Relaxed point defects in La2OS2 (R-3m)

Each is one defect in a periodic cell, named by the atoms that it adds and removes. Nearby atoms may have rearranged, and its site needn't be the most stable one. Unless it was free, the lattice is the bulk crystal's, which may come from another functional.

One S vacancy (La28O14S27), relaxed in r2SCAN+rVV10:
69
Lattice="10.448 -3.6193 0 -18.8064 -3.6193 0 -12.5376 2.4129 -16.184" pbc="T T T"
O -25.071 -2.404 -15.322
O -20.907 -2.415 -15.321
O -16.722 -2.402 -15.316
O -12.531 -2.421 -15.322
O -8.347 -2.415 -15.316
O -14.633 1.197 -15.316
O -10.45 1.207 -15.308
La -22.99 -3.624 -14.703
La -18.817 -3.621 -14.697
La -14.631 -3.614 -14.703
La -20.889 0 -14.702
La -16.717 0 -14.685
La -12.531 -0.009 -14.698
La -8.354 0.011 -14.697
S -16.737 -4.779 -12.789
S -22.986 -1.205 -12.796
S -18.835 -1.225 -12.807
S -14.598 -1.222 -12.807
S -10.397 -1.212 -12.788
S -6.271 -1.172 -12.806
S -2.121 -1.248 -12.787
La -16.718 -2.39 -10.973
La -8.337 -2.425 -10.973
La -4.202 -2.427 -10.972
La -25.095 -2.373 -10.926
La -20.921 -2.449 -10.926
La -12.494 -2.415 -10.927
La -10.448 1.207 -10.868
S -18.778 -3.57 -9.636
S -10.378 -3.644 -9.65
S -14.64 -3.544 -9.649
S -8.331 -0.05 -9.637
S -12.595 0.004 -9.637
S -4.238 -0.048 -9.649
S -16.716 -4.829 -6.555
S -12.536 -4.826 -6.565
S -8.339 -4.816 -6.583
S -14.646 -1.195 -6.584
S -10.45 -1.207 -6.554
S -6.269 -1.229 -6.584
S -2.087 -1.206 -6.554
La -10.44 -6.026 -5.281
La -16.716 -2.417 -5.261
La -12.549 -2.41 -5.282
La -8.361 -2.412 -5.261
La -4.176 -2.411 -5.261
La 0.001 -2.414 -5.26
La 4.182 -2.424 -5.281
S -18.807 -3.617 -3.382
S -14.628 -3.622 -3.388
S -10.451 -3.62 -3.388
S -6.268 -3.62 -3.38
S -2.093 -3.623 -3.383
S 2.096 -3.619 -3.382
S -4.178 0.002 -3.388
La -12.539 -4.822 -1.476
La -8.362 -4.829 -1.474
La -4.181 -4.824 -1.468
La 0.003 -4.827 -1.475
La -6.264 -1.206 -1.468
La -2.091 -1.209 -1.469
La 2.09 -1.207 -1.467
O -10.456 -6.037 -0.868
O -6.273 -6.032 -0.863
O -12.538 -2.405 -0.868
O -8.351 -2.416 -0.868
O -4.178 -2.412 -0.861
O 0.002 -2.417 -0.866
O 4.182 -2.409 -0.863
